Relaxed structures from a DFT study of O at the Σ27 (115)[1-10] symmetric tilt grain boundary in fcc Cu

They can include metastable forms and reference structures, such as a clean host or a free molecule. Learned potentials proposed many of the starting structures, and made any amorphous part.

A slab (Cu216O), relaxed in r2SCAN with the first 30 atoms held:
217
Lattice="7.5851 0 0 0 13.1378 0 0 0 37.52" pbc="T T F"
Cu 1.266 6.223 17.369
Cu 3.794 6.223 17.369
Cu 6.323 6.223 17.369
Cu 1.266 12.188 17.697
Cu 3.794 12.188 17.697
Cu 6.323 12.188 17.697
Cu 0.002 4.132 17.846
Cu 2.53 4.132 17.846
Cu 5.058 4.132 17.846
Cu 1.266 9.626 17.923
Cu 3.794 9.626 17.923
Cu 6.323 9.626 17.923
Cu 0.002 1.092 18.563
Cu 2.53 1.092 18.563
Cu 5.058 1.092 18.563
Cu 0.002 7.661 18.952
Cu 2.53 7.661 18.952
Cu 5.058 7.661 18.952
Cu 1.266 3.057 19.593
Cu 3.794 3.057 19.593
Cu 6.323 3.057 19.593
Cu 0.002 10.701 19.669
Cu 2.53 10.701 19.669
Cu 5.058 10.701 19.669
Cu 1.266 5.619 19.819
Cu 3.794 5.619 19.819
Cu 6.323 5.619 19.819
Cu 1.266 12.792 20.146
Cu 3.794 12.792 20.146
Cu 6.323 12.792 20.146
Cu 2.525 5.335 6.497
Cu 5.053 5.335 6.497
Cu 7.581 5.335 6.497
Cu 1.263 9.744 7.048
Cu 3.792 9.745 7.048
Cu 6.32 9.744 7.048
Cu 2.528 2.807 7.162
Cu 5.056 2.807 7.163
Cu 7.584 2.807 7.163
Cu 1.27 0.559 7.468
Cu 3.799 0.559 7.467
Cu 6.327 0.559 7.468
Cu 1.262 7.219 7.539
Cu 3.79 7.219 7.539
Cu 6.319 7.219 7.539
Cu 2.527 11.551 8.203
Cu 5.055 11.552 8.203
Cu 7.583 11.551 8.203
Cu 1.261 4.643 8.42
Cu 3.789 4.643 8.42
Cu 6.318 4.643 8.42
Cu 0 8.922 8.935
Cu 2.528 8.922 8.935
Cu 5.056 8.922 8.936
Cu 1.26 2.261 9.217
Cu 3.788 2.261 9.217
Cu 6.317 2.261 9.217
Cu 2.527 6.474 9.626
Cu 5.056 6.474 9.626
Cu 7.584 6.474 9.626
Cu 1.26 13.013 9.82
Cu 3.789 13.013 9.819
Cu 6.317 13.013 9.82
Cu 1.267 10.633 10.335
Cu 3.795 10.633 10.335
Cu 6.323 10.633 10.335
Cu 2.526 4 10.493
Cu 5.055 4 10.493
Cu 7.583 4 10.493
Cu 1.266 8.224 10.976
Cu 3.795 8.224 10.975
Cu 6.323 8.224 10.975
Cu 2.527 1.517 11.256
Cu 5.056 1.517 11.256
Cu 7.584 1.517 11.256
Cu 1.268 5.775 11.683
Cu 3.796 5.775 11.682
Cu 6.325 5.775 11.682
Cu 0.002 12.274 11.889
Cu 2.53 12.274 11.889
Cu 5.058 12.274 11.889
Cu 0.006 9.914 12.444
Cu 2.534 9.914 12.444
Cu 5.063 9.914 12.445
Cu 1.268 3.222 12.524
Cu 3.797 3.222 12.524
Cu 6.325 3.221 12.524
Cu 0.008 7.495 12.998
Cu 2.537 7.495 12.998
Cu 5.065 7.495 12.998
Cu 1.265 0.788 13.37
Cu 3.793 0.788 13.369
Cu 6.322 0.788 13.369
Cu 0.008 4.985 13.671
Cu 2.537 4.985 13.672
Cu 5.065 4.985 13.671
Cu 1.269 11.582 14.013
Cu 3.797 11.582 14.013
Cu 6.325 11.582 14.013
Cu 1.273 9.148 14.482
Cu 3.802 9.148 14.483
Cu 6.33 9.148 14.483
Cu 0.004 2.526 14.601
Cu 2.533 2.526 14.601
Cu 5.061 2.526 14.6
Cu 1.277 6.677 14.954
Cu 3.806 6.678 14.954
Cu 6.334 6.678 14.954
Cu -0.001 0.13 15.628
Cu 2.528 0.13 15.628
Cu 5.056 0.129 15.627
Cu 1.27 4.363 15.724
Cu 3.799 4.363 15.724
Cu 6.327 4.363 15.725
Cu 0.004 10.745 16.03
Cu 2.532 10.745 16.03
Cu 5.061 10.745 16.031
Cu 0.01 8.187 16.425
Cu 2.538 8.187 16.425
Cu 5.066 8.187 16.426
Cu 1.265 2.1 16.738
Cu 3.794 2.1 16.737
Cu 6.321 2.1 16.737
Cu 1.263 8.672 20.775
Cu 3.791 8.67 20.778
Cu 6.319 8.67 20.778
Cu 0.006 1.617 21.089
Cu 2.534 1.617 21.089
Cu 5.063 1.618 21.09
Cu 0 4.176 21.484
Cu 2.531 4.175 21.483
Cu 5.058 4.174 21.483
Cu 1.264 10.936 21.793
Cu 3.792 10.936 21.795
Cu 6.321 10.935 21.794
Cu 2.522 6.698 21.885
Cu 5.053 6.696 21.885
Cu 7.583 6.699 21.884
Cu 1.269 0.111 22.561
Cu 3.798 0.11 22.561
Cu 6.325 0.11 22.561
Cu 2.524 9.096 22.91
Cu 5.054 9.099 22.912
Cu 7.584 9.096 22.91
Cu 1.267 2.579 23.031
Cu 3.795 2.576 23.033
Cu 6.324 2.576 23.033
Cu 1.263 5.011 23.499
Cu 3.791 5.01 23.501
Cu 6.319 5.009 23.501
Cu 0.001 11.56 23.85
Cu 2.528 11.561 23.85
Cu 5.057 11.559 23.854
Cu 1.256 7.357 24.142
Cu 3.785 7.355 24.132
Cu 6.313 7.355 24.131
Cu 2.527 0.926 24.519
Cu 5.056 0.923 24.523
Cu 7.584 0.926 24.519
Cu 1.259 9.793 24.986
Cu 3.785 9.791 24.984
Cu 6.319 9.79 24.983
Cu 2.526 3.341 25.073
Cu 5.054 3.339 25.071
Cu 7.582 3.341 25.073
Cu 2.521 5.704 25.617
Cu 5.049 5.7 25.616
Cu 7.575 5.703 25.616
Cu 3.781 12.348 25.846
Cu 6.322 12.348 25.846
Cu 1.258 12.351 25.847
Cu 2.518 8.087 26.249
Cu 5.045 8.082 26.24
Cu 7.573 8.086 26.249
Cu 1.257 1.655 26.543
Cu 3.782 1.65 26.547
Cu 6.317 1.651 26.547
Cu 2.515 10.571 27.017
Cu 5.045 10.564 27.011
Cu 7.575 10.571 27.018
Cu 1.255 4.068 27.174
Cu 3.781 4.056 27.182
Cu 6.313 4.057 27.181
Cu 1.249 6.447 27.681
Cu 3.778 6.443 27.678
Cu 6.303 6.444 27.678
Cu 0.009 13.049 27.929
Cu 2.498 13.049 27.929
Cu 5.046 13.029 27.882
Cu 1.249 8.823 28.288
Cu 3.785 8.824 28.282
Cu 6.299 8.825 28.282
Cu 0.003 2.349 28.593
Cu 2.503 2.348 28.593
Cu 5.045 2.347 28.582
Cu 1.25 11.19 29.1
Cu 3.768 11.199 29.086
Cu 6.319 11.199 29.085
Cu 2.524 5.005 29.295
Cu 5.043 4.983 29.299
Cu 7.562 5.004 29.295
Cu 3.808 0.632 29.949
Cu 6.28 0.633 29.95
Cu 1.255 7.128 30.04
Cu 3.789 7.124 30.035
Cu 6.305 7.124 30.035
Cu 1.252 0.79 30.152
Cu 2.524 9.358 30.335
Cu 7.561 9.357 30.335
Cu 5.043 9.368 30.352
Cu 3.779 3.184 30.457
Cu 6.31 3.183 30.456
Cu 1.252 3.279 30.465
Cu 5.043 11.83 31.001
Cu 2.598 11.844 31.088
Cu 7.487 11.842 31.089
O 1.248 12.892 31.777

A slab (Cu216O), relaxed in r2SCAN with the first 30 atoms held:
217
Lattice="7.5851 0 0 0 13.1378 0 0 0 37.52" pbc="T T F"
Cu 1.266 6.223 17.369
Cu 3.794 6.223 17.369
Cu 6.323 6.223 17.369
Cu 1.266 12.188 17.697
Cu 3.794 12.188 17.697
Cu 6.323 12.188 17.697
Cu 0.002 4.132 17.846
Cu 2.53 4.132 17.846
Cu 5.058 4.132 17.846
Cu 1.266 9.626 17.923
Cu 3.794 9.626 17.923
Cu 6.323 9.626 17.923
Cu 0.002 1.092 18.563
Cu 2.53 1.092 18.563
Cu 5.058 1.092 18.563
Cu 0.002 7.661 18.952
Cu 2.53 7.661 18.952
Cu 5.058 7.661 18.952
Cu 1.266 3.057 19.593
Cu 3.794 3.057 19.593
Cu 6.323 3.057 19.593
Cu 0.002 10.701 19.669
Cu 2.53 10.701 19.669
Cu 5.058 10.701 19.669
Cu 1.266 5.619 19.819
Cu 3.794 5.619 19.819
Cu 6.323 5.619 19.819
Cu 1.266 12.792 20.146
Cu 3.794 12.792 20.146
Cu 6.323 12.792 20.146
Cu 2.515 5.336 6.495
Cu 5.044 5.336 6.496
Cu 7.572 5.336 6.495
Cu 1.255 9.744 7.046
Cu 3.783 9.744 7.046
Cu 6.311 9.744 7.046
Cu 2.518 2.807 7.16
Cu 5.046 2.807 7.16
Cu 7.575 2.807 7.16
Cu 1.26 0.559 7.465
Cu 3.788 0.559 7.466
Cu 6.317 0.559 7.465
Cu 1.253 7.22 7.537
Cu 3.781 7.22 7.537
Cu 6.31 7.22 7.537
Cu 2.518 11.551 8.201
Cu 5.046 11.551 8.201
Cu 7.575 11.551 8.201
Cu 1.252 4.643 8.418
Cu 3.78 4.643 8.419
Cu 6.309 4.643 8.418
Cu 2.519 8.922 8.934
Cu 5.048 8.922 8.934
Cu 7.576 8.922 8.934
Cu 1.251 2.261 9.214
Cu 3.779 2.261 9.215
Cu 6.308 2.261 9.215
Cu 2.518 6.474 9.624
Cu 5.046 6.474 9.624
Cu 7.575 6.474 9.624
Cu 1.253 13.013 9.818
Cu 3.781 13.013 9.818
Cu 6.31 13.013 9.818
Cu 1.259 10.633 10.333
Cu 3.787 10.633 10.333
Cu 6.315 10.633 10.333
Cu 2.518 4 10.491
Cu 5.046 4 10.491
Cu 7.575 4 10.491
Cu 1.258 8.224 10.973
Cu 3.787 8.224 10.973
Cu 6.315 8.224 10.973
Cu 2.52 1.517 11.254
Cu 5.048 1.517 11.254
Cu 7.576 1.517 11.254
Cu 1.26 5.774 11.681
Cu 3.788 5.774 11.68
Cu 6.317 5.774 11.68
Cu 2.523 12.274 11.887
Cu 5.052 12.274 11.887
Cu 7.58 12.274 11.887
Cu -0.001 9.914 12.442
Cu 2.528 9.914 12.442
Cu 5.056 9.914 12.443
Cu 1.261 3.222 12.522
Cu 3.789 3.222 12.522
Cu 6.318 3.222 12.522
Cu 0 7.495 12.996
Cu 2.529 7.495 12.996
Cu 5.057 7.495 12.996
Cu 1.259 0.789 13.368
Cu 3.787 0.788 13.368
Cu 6.316 0.788 13.368
Cu 0.002 4.985 13.67
Cu 2.53 4.985 13.67
Cu 5.059 4.985 13.67
Cu 1.265 11.583 14.011
Cu 3.793 11.583 14.011
Cu 6.321 11.582 14.011
Cu 1.268 9.148 14.481
Cu 3.796 9.148 14.482
Cu 6.325 9.148 14.482
Cu 2.528 2.526 14.6
Cu 5.056 2.526 14.599
Cu 7.584 2.526 14.6
Cu 1.27 6.678 14.953
Cu 3.798 6.678 14.953
Cu 6.327 6.678 14.953
Cu 2.525 0.129 15.627
Cu 5.053 0.129 15.625
Cu 7.582 0.13 15.626
Cu 1.266 4.364 15.724
Cu 3.795 4.364 15.724
Cu 6.323 4.364 15.724
Cu 0.002 10.745 16.029
Cu 2.53 10.745 16.03
Cu 5.059 10.745 16.03
Cu 0.007 8.187 16.425
Cu 2.535 8.187 16.425
Cu 5.064 8.187 16.425
Cu 1.264 2.1 16.737
Cu 3.792 2.1 16.736
Cu 6.32 2.1 16.737
Cu 1.264 8.669 20.78
Cu 3.792 8.667 20.781
Cu 6.32 8.666 20.781
Cu 0.007 1.617 21.09
Cu 2.535 1.618 21.089
Cu 5.063 1.616 21.089
Cu 0.001 4.176 21.487
Cu 2.531 4.178 21.487
Cu 5.058 4.177 21.486
Cu 1.267 10.932 21.791
Cu 3.795 10.931 21.791
Cu 6.323 10.931 21.791
Cu 2.525 6.699 21.892
Cu 5.053 6.699 21.892
Cu 7.583 6.699 21.892
Cu 1.271 0.108 22.56
Cu 3.797 0.107 22.561
Cu 6.328 0.107 22.56
Cu 0 9.097 22.918
Cu 2.529 9.096 22.917
Cu 5.057 9.097 22.92
Cu 1.268 2.579 23.031
Cu 3.796 2.575 23.031
Cu 6.324 2.577 23.031
Cu 1.264 5.016 23.502
Cu 3.793 5.015 23.506
Cu 6.321 5.016 23.505
Cu 0.002 11.553 23.845
Cu 2.53 11.552 23.845
Cu 5.058 11.552 23.845
Cu 1.26 7.363 24.153
Cu 3.788 7.361 24.153
Cu 6.317 7.36 24.153
Cu 0.001 0.922 24.518
Cu 2.527 0.923 24.518
Cu 5.057 0.917 24.52
Cu 1.261 9.791 24.997
Cu 3.788 9.791 25
Cu 6.319 9.791 25
Cu 2.529 3.345 25.064
Cu 5.055 3.34 25.062
Cu 7.581 3.344 25.064
Cu 0.002 5.71 25.629
Cu 2.518 5.71 25.628
Cu 5.052 5.708 25.625
Cu 1.26 12.336 25.84
Cu 3.786 12.336 25.839
Cu 6.319 12.336 25.838
Cu 2.517 8.089 26.277
Cu 5.05 8.095 26.274
Cu 7.582 8.089 26.278
Cu 3.788 1.646 26.538
Cu 6.313 1.646 26.538
Cu 1.258 1.654 26.536
Cu 2.517 10.563 27.039
Cu 5.048 10.57 27.033
Cu 7.579 10.563 27.039
Cu 1.257 4.064 27.158
Cu 3.788 4.063 27.159
Cu 6.314 4.063 27.159
Cu 3.781 6.444 27.688
Cu 6.315 6.443 27.688
Cu 1.255 6.451 27.735
Cu 2.518 13.045 27.892
Cu 5.047 13.027 27.9
Cu 7.576 13.046 27.893
Cu 1.254 8.831 28.336
Cu 3.767 8.83 28.322
Cu 6.325 8.829 28.322
Cu 2.52 2.366 28.569
Cu 5.048 2.366 28.568
Cu 7.575 2.366 28.569
Cu 1.252 11.218 29.109
Cu 3.763 11.2 29.112
Cu 6.325 11.198 29.113
Cu 2.521 4.955 29.284
Cu 5.049 4.955 29.282
Cu 7.577 4.954 29.284
Cu 1.253 0.687 29.966
Cu 3.791 0.67 29.965
Cu 6.299 0.67 29.966
Cu 3.826 7.086 30.026
Cu 6.284 7.087 30.026
Cu 1.261 6.982 30.14
Cu 5.047 9.384 30.339
Cu 1.256 3.176 30.472
Cu 3.785 3.172 30.467
Cu 6.312 3.172 30.468
Cu 2.577 9.437 30.473
Cu 7.517 9.435 30.474
Cu 5.044 11.915 31.014
Cu 2.515 11.986 31.017
Cu 7.574 11.984 31.017
O 1.255 8.419 31.333
